Relaxed structures: amorphous Zn50In31W19 oxide

A learned potential made each cell by melting and quenching, and DFT then relaxed it at 0 K.

A cell of the glass, with its volume free (In12O62W8Zn20), relaxed in r2SCAN+rVV10:
102
Lattice="11.0417 0 0 0 11.0417 0 0 0 11.0417" pbc="T T T"
W 1.966 0.561 0.151
In 5.469 2.089 0.24
O 10.499 3.646 0.281
O 5.217 9.353 0.289
O 3.684 0.893 0.424
Zn 8.746 2.834 0.427
O 1.624 9.897 0.457
O 5.137 6.205 0.633
O 7.25 7.623 0.639
In 8.436 10.958 0.723
O 4.207 3.668 0.804
W 0.168 5.185 0.814
O 9.479 9.057 0.858
O 9.706 6.172 1.151
W 5.213 7.903 1.295
O 1.182 1.634 1.389
O 0.982 7.149 1.383
O 1.938 4.849 1.54
O 7.237 4.782 1.715
O 3.517 7.93 1.855
O 9.018 1.711 1.961
Zn 2.744 3.079 1.967
O 5.781 2.085 2.411
Zn 5.575 4.071 2.434
In 10.337 7.919 2.455
O 7.528 10.612 2.542
Zn 10.737 2.03 2.702
O 10.807 4.065 2.921
Zn 7.625 6.21 2.85
O 6.006 7.832 2.932
O 0.431 9.585 2.986
In 2.382 6.617 3.063
Zn 7.47 1.437 3.165
Zn 4.464 1.038 3.575
O 3.062 2.292 3.621
O 4.507 5.047 3.675
O 8.641 7.692 3.653
O 0.247 6.575 3.89
In 7.195 9.318 4.047
O 2.82 10.483 4.082
O 0.096 0.922 4.26
W 1.058 10.446 4.399
W 0.178 4.754 4.578
O 5.434 10.801 4.609
O 2.044 5.155 4.692
O 3.385 7.527 4.667
Zn 3.47 3.776 4.759
O 7.253 5.552 4.87
O 7.664 1.969 5.032
Zn 4.259 9.256 5.041
In 5.282 6.347 5.142
O 0.618 3.21 5.339
Zn 8.761 6.792 5.403
O 6.085 8.238 5.539
O 9.697 5.032 5.593
O 0.574 9.335 5.723
O 8.082 10.196 5.793
In 7.89 3.838 6.04
Zn 6.43 0.489 6.068
Zn 8.998 1.107 6.145
Zn 2.466 6.743 6.216
O 2.072 0.462 6.629
O 3.499 3.16 6.603
Zn 9.834 9.638 6.641
Zn 1.698 2.354 6.742
O 4.154 5.909 6.913
O 3.359 8.992 6.862
O 6.052 3.978 6.957
O 9.065 7.877 6.958
O 0.883 6.29 7.135
Zn 7.184 8.705 7.121
O 10.315 0.312 7.223
O 8.632 2.596 7.591
W 2.449 10.176 7.812
O 6.492 0.431 7.912
O 0.564 3.13 8.045
W 4.555 3.908 7.99
Zn 10.626 7.337 7.957
Zn 1.131 4.859 8.366
O 5.846 8.412 8.434
Zn 4.534 7.085 8.473
O 1.163 9.191 8.581
In 10.394 1.718 8.726
O 2.918 4.364 8.917
Zn 7.412 1.785 8.978
O 4.925 2.539 9.059
O 3.629 10.61 9.07
O 5.28 5.266 9.254
In 5.764 10.198 9.411
O 1.339 0.925 9.567
O 8.272 6.37 9.629
O 8.067 9.311 9.558
O 10.442 7.812 9.816
O 3.143 7.178 9.911
O 0.758 5.633 10.226
O 9.193 1.2 10.257
O 7.176 3.215 10.453
In 1.393 8.04 10.523
W 8.666 7.954 10.505
O 6.662 0.521 10.704
In 3.456 5.27 10.716
In 6.867 5.265 10.697

A cell of the glass, with its volume free (In12O58W7Zn19), relaxed in r2SCAN+rVV10:
96
Lattice="10.8895 0 0 0 10.8895 0 0 0 10.8895" pbc="T T T"
Zn 3.134 1.446 0.018
O 6.082 3.05 0.338
In 6.691 6.928 0.431
O 0.135 8.596 0.531
Zn 6.137 1.196 0.747
O 3.02 5.804 0.7
In 4.462 4.277 0.932
Zn 10.15 5.173 1.103
O 3.083 10.562 1.116
Zn 7.506 4.351 1.181
O 8.061 0.87 1.32
In 1.864 7.476 1.405
O 10.779 0.706 1.47
O 8.518 6.15 1.458
O 10.471 3.337 1.623
Zn 9.646 7.669 1.893
O 3.777 2.272 1.966
O 5.873 5.469 1.965
O 5.559 10.582 1.986
W 9.425 1.946 2.117
O 6.947 8.151 2.133
O 0.351 6.398 2.429
O 8.046 3.149 2.59
W 3.905 9.959 2.599
In 7.563 10.043 2.579
O 4.233 8.155 2.696
O 9.422 9.307 2.786
O 1.974 9.071 2.872
O 2.035 3.94 3.192
In 0.266 10.344 3.188
W 2.832 2.393 3.523
In 5.848 7.052 3.469
O 9.678 1.397 3.813
O 3.703 0.2 3.937
O 1.42 1.309 3.914
Zn 7.554 4.409 4.002
In 0.478 5.137 4.126
O 7.212 0.204 4.371
O 9.278 5.158 4.503
Zn 1.611 8.166 4.681
O 3.931 2.829 4.838
O 6.247 5.608 4.824
O 0.298 9.497 5.027
O 5.628 8.592 5.1
O 6.976 2.897 5.168
O 1.6 6.396 5.306
Zn 0.04 1.692 5.417
O 0.458 3.568 5.64
W 7.403 1.263 5.772
O 3.039 8.927 5.853
O 9.019 2.28 6.422
In 9.355 4.378 6.392
Zn 4.397 2.325 6.591
W 4.583 8.526 6.557
O 5.861 1.048 6.779
In 6.013 5.536 6.837
O 8.383 0.111 6.945
Zn 0.046 9.417 6.871
O 0.113 0.552 7.043
Zn 1.361 6.496 7.212
O 4.255 6.826 7.206
O 6.582 7.69 7.354
O 2.639 2.439 7.533
Zn 1.109 3.771 7.491
O 9.287 8.522 7.536
O 5.268 3.736 7.733
O 7.804 4.938 7.704
O 10.685 5.305 7.701
O 4.689 9.756 7.897
O 1.085 8.232 7.96
Zn 1.648 0.924 8.139
W 9.424 1.237 8.256
W 7.825 8.363 8.474
Zn 6.146 0.427 8.646
O 10.53 2.625 8.578
O 2.472 5.326 8.591
Zn 3.627 3.718 8.722
O 7.745 1.791 8.877
O 7.335 9.885 9.23
In 6.859 3.742 9.29
Zn 9.518 5.407 9.264
O 9.953 0.044 9.457
In 3.9 6.635 9.615
Zn 0.596 7.803 9.703
O 2.047 0.161 9.79
O 8.25 7.156 9.752
O 5.553 5.383 10.032
In 3.874 9.705 9.999
O 4.918 0.658 10.135
O 5.326 8.121 10.202
O 2.574 8.115 10.33
O 8.539 4.221 10.408
Zn 1.688 4.777 10.441
O 0.195 5.91 10.438
O 2.98 3.304 10.498
Zn 0.416 10.448 10.838

A cell of the glass, with its volume free (In12O58W7Zn19), relaxed in r2SCAN+rVV10:
96
Lattice="10.8458 0 0 0 10.8458 0 0 0 10.8458" pbc="T T T"
In 5.785 0.902 0.087
O 7.257 7.641 0.119
W 0.803 9.852 0.057
O 0.865 8.099 0.364
O 9.548 9.931 0.466
O 8.866 3.307 0.626
O 2.967 6.072 0.575
O 5.593 2.776 0.743
W 9.416 5.029 0.724
W 5.983 8.61 0.879
O 0.372 5.16 0.98
O 4.991 10.324 1.362
Zn 1.263 1.808 1.591
Zn 4.887 5.553 1.564
O 7.616 1.008 1.678
O 0.84 10.524 1.773
In 1.676 6.9 1.903
O 5.099 7.458 1.937
Zn 7.353 2.875 2.101
O 8.7 5.829 2.12
O 3.031 1.577 2.233
In 9.454 0.287 2.257
O 7.149 9.194 2.313
O 6.275 4.452 2.607
In 4.509 2.961 2.665
O 10.595 1.997 2.771
O 3.481 4.722 2.796
O 2.622 8.522 2.791
In 3.169 10.465 2.766
Zn 6.265 0.039 2.987
O 5.971 1.852 3.606
O 9.688 9.657 3.632
O 1.109 6.408 3.786
O 8.775 3.417 3.888
Zn 4.909 7.911 3.915
In 8.173 8.289 3.987
In 7.561 5.215 4.081
O 4.883 9.891 4.051
O 6.538 7.014 4.352
O 1.367 3.191 4.49
W 10.372 2.812 4.636
In 2.682 5.185 4.64
Zn 1.979 8.279 4.597
O 2.134 10.713 4.751
Zn 0.135 10.182 4.938
O 9.065 6.53 4.967
O 3.537 7.198 5.091
O 10.359 1.183 5.4
Zn 6.323 2.251 5.393
Zn 0.074 6.596 5.463
Zn 4.057 10.56 5.67
O 4.287 4.451 5.823
O 6.828 4.173 5.851
O 4.165 1.639 5.991
In 2.08 1.716 6.007
O 0.594 8.557 5.967
O 8.033 8.94 5.959
O 10.262 3.796 6.147
O 1.485 5.442 6.307
Zn 6.758 10.079 6.623
O 6.818 1.096 6.801
Zn 3.946 7.835 6.816
In 8.488 7.174 6.962
W 5.534 4.826 7.057
O 4.926 9.526 7.099
O 2.024 0.271 7.61
O 1.63 3.054 7.601
O 10.209 6.13 7.592
Zn 5.172 1.515 7.673
O 7.006 5.956 7.748
Zn 1.198 9.311 7.673
W 0.568 4.721 7.813
O 4.499 6.203 7.77
O 5.365 3.503 8.268
O 2.75 8.304 8.334
O 8.41 8.657 8.549
Zn 3.984 9.811 8.909
O 8.781 0.826 9.004
O 1.738 5.481 8.995
O 10.415 3.817 9.082
In 2.197 1.586 9.21
O 10.741 9.767 9.199
O 4.451 0.867 9.295
In 3.547 6.824 9.608
W 8.716 10.018 9.646
Zn 6.94 6.187 9.691
Zn 9.816 2.231 9.907
O 8.835 5.82 10.116
Zn 4.68 3.732 10.166
O 4.794 8.514 10.251
O 5.284 5.543 10.412
O 7.002 10.143 10.355
O 2.439 10.277 10.365
O 2.899 3.057 10.458
O 0.536 1.306 10.601
Zn 1.865 4.562 10.764

A cell of the glass, with its volume free (In12O62W8Zn20), relaxed in r2SCAN+rVV10:
102
Lattice="10.952 0 0 0 10.952 0 0 0 10.952" pbc="T T T"
O 0.6 1.805 0.02
Zn 0.365 10.91 0.069
O 2.5 10.679 0.238
Zn 3.847 3.618 0.314
W 10.69 7.731 0.311
O 6.767 10.026 0.508
O 3.763 5.509 0.741
O 7.225 4.61 0.801
O 1.606 7.455 1.017
In 10.237 2.981 1.268
W 8.055 10.941 1.345
O 0.082 9.393 1.42
O 10.011 6.523 1.538
O 6.686 7.211 1.615
O 3.822 2.319 1.704
Zn 8.158 5.897 1.835
O 6.833 1.276 1.918
In 2.333 9.309 1.987
In 2.071 5.626 2.056
Zn 4.774 0.694 2.213
Zn 7.155 3.146 2.219
O 1.09 3.607 2.199
O 9.556 1.057 2.261
Zn 2.033 1.834 2.263
Zn 5.185 5.984 2.274
O 4.32 9.829 2.293
O 8.408 9.666 2.624
O 8.966 3.648 2.862
O 1.584 0.122 2.964
O 6.135 4.296 3.337
In 10.622 10.291 3.291
Zn 4.348 3.316 3.449
O 3.629 5.112 3.384
Zn 10.129 6.729 3.594
In 7.116 8.156 3.579
O 2.396 8.044 3.742
O 0.866 5.814 3.803
O 8.272 6.385 3.777
O 5.193 7.399 3.831
O 4.796 1.487 4.076
Zn 9.339 2.047 4.136
Zn 4.383 9.117 4.126
Zn 0.966 3.816 4.189
O 2.491 2.525 4.372
O 10.683 8.422 4.414
O 6.412 9.794 4.772
Zn 6.352 0.826 4.902
In 7.599 4.576 4.866
O 9.947 0.248 5.008
Zn 4.505 5.974 4.95
W 1.495 7.343 5.208
O 7.681 2.286 5.277
O 3.598 10.404 5.267
O 10.654 2.971 5.377
W 3.185 1.168 5.49
O 6.077 5.533 5.916
O 2.824 6.273 5.886
O 8.007 8.273 5.995
Zn 9.829 9.498 6.017
O 0.191 6.373 6.181
O 1.559 8.73 6.32
O 1.748 0.978 6.524
Zn 10.846 1.289 6.535
O 8.785 5.022 6.529
O 4.315 1.893 6.666
Zn 10.63 4.442 6.666
Zn 9.248 6.834 6.819
W 6.629 9.257 6.777
O 6.439 0.147 6.917
O 5.194 8.293 6.881
In 8.016 1.588 7.241
O 9.322 0.056 7.507
O 10.074 8.372 7.639
Zn 2.745 5.33 7.694
O 1.174 4.218 7.922
In 6.078 5.73 7.888
O 4.414 4.508 8.073
In 1.161 8.198 8.347
O 10.654 2.18 8.39
O 6.897 2.688 8.477
O 7.231 9.034 8.548
O 2.671 9.878 8.507
In 4.68 2.533 8.585
O 2.665 6.917 8.736
O 7.874 5.092 9.095
In 9.22 9.662 9.108
W 0.879 3.081 9.43
O 4.785 0.607 9.492
O 2.723 2.851 9.675
O 5.736 6.597 9.66
O 0.086 6.794 9.828
O 0.255 9.326 9.904
W 3.67 10.229 9.894
W 7.346 3.738 10.123
Zn 3.841 6.705 10.164
O 5.567 3.232 10.44
O 0.124 4.262 10.51
O 4.47 8.729 10.463
O 8.676 2.698 10.717
In 6.697 8.079 10.652
O 9.12 0.06 10.808
O 8.904 8.225 10.766

A cell of the glass, with its volume free (In12O58W7Zn19), relaxed in r2SCAN+rVV10:
96
Lattice="10.6611 0 0 0 10.6611 0 0 0 10.6611" pbc="T T T"
O 2.189 2.377 0.244
Zn 2.16 4.29 0.186
O 8.233 8.275 0.248
In 3.395 9.636 0.468
O 7.248 0.119 0.715
O 4.718 0.571 0.798
O 6.401 2.726 0.798
Zn 0.893 1.096 0.96
W 4.439 6.486 1.003
Zn 10.029 3.729 1.137
O 0.695 5.075 1.183
In 10.251 8.886 1.258
Zn 6.799 8.942 1.408
O 8.292 4.735 1.566
O 4.908 8.293 1.63
O 9.966 1.911 1.75
Zn 3.345 1.744 1.806
O 2.267 0.06 1.907
W 6.222 1.287 1.85
O 5.729 5.662 1.955
O 9.701 6.957 1.954
O 3.089 6.263 2.097
O 1.206 8.43 2.588
O 9.354 10.177 2.702
O 2.502 3.251 2.804
W 8.48 5.963 2.905
In 1.089 6.398 2.892
O 7.646 1.653 2.968
O 6.306 10.057 3.026
O 4.92 1.728 3.124
O 7.443 7.485 3.069
W 9.556 1.316 3.62
Zn 4.952 8.724 3.647
Zn 5.66 5.589 3.938
O 10.012 5.61 3.937
In 1.824 9.853 3.947
O 0.67 1.066 3.99
In 7.999 9.327 4.114
O 9.453 2.986 4.289
O 7.51 5.055 4.292
W 2.868 3.691 4.475
O 2.232 5.45 4.489
O 4.578 4.156 4.604
O 3.795 9.893 4.675
O 4.999 7.151 4.779
O 9.666 8.422 5.028
In 4.983 0.907 5.127
O 8.876 0.489 5.155
Zn 7.704 3.327 5.226
O 1.661 7.834 5.198
O 3.106 2.056 5.386
Zn 10.284 4.656 5.584
O 1.238 3.561 5.732
Zn 3.307 6.754 5.715
O 6.786 9.403 5.799
O 6.417 2.185 5.936
Zn 1.188 1.486 6.065
O 1.374 10.239 6.079
W 0.203 8.068 6.33
Zn 5.853 7.863 6.519
O 10.486 6.371 6.708
O 8.956 3.856 6.793
In 8.097 10.26 7.138
O 4.81 0.391 7.224
In 3.153 9.777 7.176
O 3.442 5.389 7.308
O 4.074 7.938 7.297
O 7.125 6.812 7.594
O 9.834 9.19 7.599
In 2.011 3.879 7.687
Zn 7.963 5.113 7.751
O 1.498 8.259 7.789
In 5.875 2.042 7.954
O 0.865 2.108 8.002
Zn 9.636 2.663 8.158
O 8.006 1.28 8.376
O 3.841 2.846 8.422
O 6.525 3.989 8.728
Zn 4.724 4.645 8.655
In 2.688 6.872 8.713
O 7.061 9.128 8.699
Zn 0.578 9.451 9.111
Zn 2.633 1.54 9.208
O 1.37 5.207 9.177
O 2.534 10.311 9.257
W 7.44 7.512 9.404
O 8.734 6.071 9.456
O 9.181 3.134 10.058
Zn 10.567 6.158 10.212
O 6.002 6.813 10.186
In 8.735 1.108 10.432
O 3.935 5.159 10.407
O 3.504 7.726 10.374
O 0.572 7.931 10.359
Zn 7.44 4.101 10.492
O 10.422 10.594 10.503

A cell of the glass, with its volume free (In12O58W7Zn19), relaxed in r2SCAN+rVV10:
96
Lattice="10.8761 0 0 0 10.8761 0 0 0 10.8761" pbc="T T T"
W 8.069 2.188 0.05
Zn 2.763 6.938 0.15
O 6.137 1.137 0.334
O 1.274 4.185 0.254
In 6.267 7.458 0.433
W 9.904 8.009 0.368
O 0.106 9.385 0.746
O 8.71 0.818 0.967
O 0.76 1.297 0.982
Zn 5.643 10.291 1.221
Zn 4.69 5.222 1.325
O 1.053 6.809 1.257
O 7.302 3.261 1.388
O 4.27 7.206 1.361
Zn 0.346 3.041 1.549
O 4.045 3.4 1.579
O 6.599 5.811 1.737
O 9.127 7.274 1.788
Zn 8.299 4.961 1.861
In 5.593 2.171 2.145
O 6.376 8.791 2.202
In 10.492 0.181 2.253
O 10.118 4.711 2.285
O 4.286 0.326 2.459
W 0.982 5.759 2.767
Zn 4.568 8.061 3.023
O 1.385 3.91 3.067
Zn 8.084 8.581 3.104
O 1.522 0.012 3.417
O 9.742 1.818 3.4
Zn 3.23 3.569 3.412
O 2.667 6.045 3.399
O 9.288 9.946 3.481
Zn 6.378 5.904 3.646
O 6.629 1.755 3.797
Zn 9.603 3.593 3.927
W 3.173 0.177 3.957
O 0.13 6.665 4.022
O 4.944 4.44 4.176
O 3.659 9.26 4.213
O 7.919 4.678 4.392
O 8.049 7.13 4.394
O 3.397 1.949 4.469
In 8.392 0.648 4.556
O 5.266 7.148 4.642
In 6.435 3.288 5.201
In 3.793 5.784 5.396
O 6.877 10.266 5.4
O 10.61 3.939 5.516
Zn 6.032 8.648 5.645
Zn 0.525 7.219 5.833
W 8.194 6.136 5.936
O 3.14 0.032 5.974
O 2.431 4.151 5.978
Zn 3.027 8.943 6.15
O 10.052 0.591 6.239
O 7.823 1.954 6.167
O 2.393 7.117 6.224
Zn 6.202 0.675 6.619
O 9.818 6.374 6.585
O 0.557 9.014 6.555
O 5.301 2.442 6.717
In 3.357 2.025 6.82
O 7.211 7.36 6.821
W 0.844 3.816 6.885
O 7.417 4.694 6.863
O 4.705 8.623 7.22
O 1.338 2.145 7.331
O 4.486 5.641 7.436
W 10.395 10.208 7.41
In 8.262 2.903 7.887
O 8.822 9.488 7.896
Zn 5.679 7.142 8.021
O 10.137 3.733 8.113
Zn 2.774 6.475 8.135
O 1.308 5.159 8.151
O 5.7 0.129 8.398
O 0.379 10.79 8.852
O 3.864 2.868 9.005
In 5.328 4.511 9.017
In 4.081 9.489 9.035
O 8.351 1.182 9.266
In 7.399 10.177 9.301
O 2.755 7.911 9.388
O 6.934 3.248 9.499
O 6.4 6.342 9.573
Zn 4.875 1.392 9.698
In 10.785 4.794 9.786
O 3.273 0.206 9.994
O 10.282 6.795 9.958
Zn 1.452 0.405 10.388
O 3.864 5.291 10.394
O 5.742 9.252 10.368
Zn 2.937 3.55 10.575
O 8.417 8.803 10.606
O 9.465 3.329 10.778
